Relaxed structures: CoGa on Ge(111)

The contact is strained to fit the semiconductor's face, in one or more orientations, and the learned potential PET-MAD chose the terminations. DFT then relaxed each cell, with the semiconductor's middle held.

A periodic cell with two interfaces (Co22Ga21Ge42), relaxed in r2SCAN:
85
Lattice="0 6.9512 0 -6.0199 -3.4756 0 -1.9316 1.1197 35.1989" pbc="T T T"
Ge -4.013 0 1.229
Ge -6.02 3.476 1.229
Ge -2.007 3.476 1.229
Ge -6.02 1.159 2.048
Ge -2.007 1.159 2.048
Ge -4.013 4.634 2.048
Ge -6.02 1.159 4.506
Ge -2.007 1.159 4.506
Ge -4.013 4.634 4.506
Ge -6.02 -1.159 5.325
Ge -4.013 2.317 5.325
Ge -2.007 5.793 5.325
Ge -6.001 -1.143 7.786
Ge -4.038 2.333 7.789
Ge -2.01 5.771 7.787
Ge -3.976 0.014 8.599
Ge -1.999 3.439 8.597
Ge -6.046 3.493 8.606
Ge -4.334 -0.216 11.009
Ge -5.665 3.274 11.012
Ge -1.978 3.865 11.007
Co -5.987 1.142 11.965
Co -3.98 4.615 11.968
Ga -6.115 -1.24 12.596
Ga -3.881 2.24 12.604
Ga -1.986 5.919 12.599
Co -3.991 -0.006 13.438
Co -6.009 3.472 13.434
Co -1.984 3.455 13.439
Ga -1.991 1.146 14.258
Ga -5.998 1.151 14.33
Ga -3.998 4.619 14.329
Co -6.033 -1.176 15.099
Co -3.969 2.288 15.102
Co -1.993 5.809 15.097
Ga -4.003 -0.019 15.935
Ga -5.995 3.454 15.931
Ga -1.99 3.467 15.939
Co -5.996 1.14 16.769
Co -1.988 1.134 16.773
Co -4.004 4.613 16.768
Ga -5.991 -1.183 17.598
Ga -3.984 2.293 17.597
Ga -1.978 5.768 17.598
Co -3.977 -0.025 18.425
Co -5.986 3.443 18.422
Co -1.966 3.437 18.426
Ga -5.976 1.121 19.26
Ga -1.972 1.133 19.263
Ga -3.964 4.609 19.256
Co -5.963 -1.215 20.096
Co -3.994 2.304 20.092
Co -1.932 5.777 20.098
Ga -3.964 -0.021 20.865
Ga -5.971 3.446 20.938
Ga -1.96 3.445 20.866
Co -5.967 1.138 21.757
Co -1.947 1.129 21.76
Co -3.973 4.607 21.756
Ga -5.974 -1.317 22.598
Ga -4.077 2.357 22.591
Ga -1.84 5.838 22.596
Co -3.975 -0.016 23.23
Co -1.97 3.458 23.227
Ge -5.977 0.735 24.186
Ge -2.289 1.328 24.183
Ge -3.621 4.817 24.188
Ge -1.907 1.106 26.587
Ge -5.954 1.158 26.596
Ge -3.976 4.585 26.598
Ge -5.943 -1.174 27.413
Ge -3.915 2.265 27.41
Ge -1.95 5.742 27.413
Ge -5.945 -1.197 29.874
Ge -3.938 2.278 29.874
Ge -1.932 5.754 29.874
Ge -3.938 -0.039 30.693
Ge -5.945 3.437 30.693
Ge -1.932 3.437 30.693
Ge -3.938 -0.039 33.151
Ge -5.945 3.437 33.151
Ge -1.932 3.437 33.151
Ge -5.945 1.12 33.97
Ge -1.932 1.12 33.97
Ge -3.938 4.595 33.97
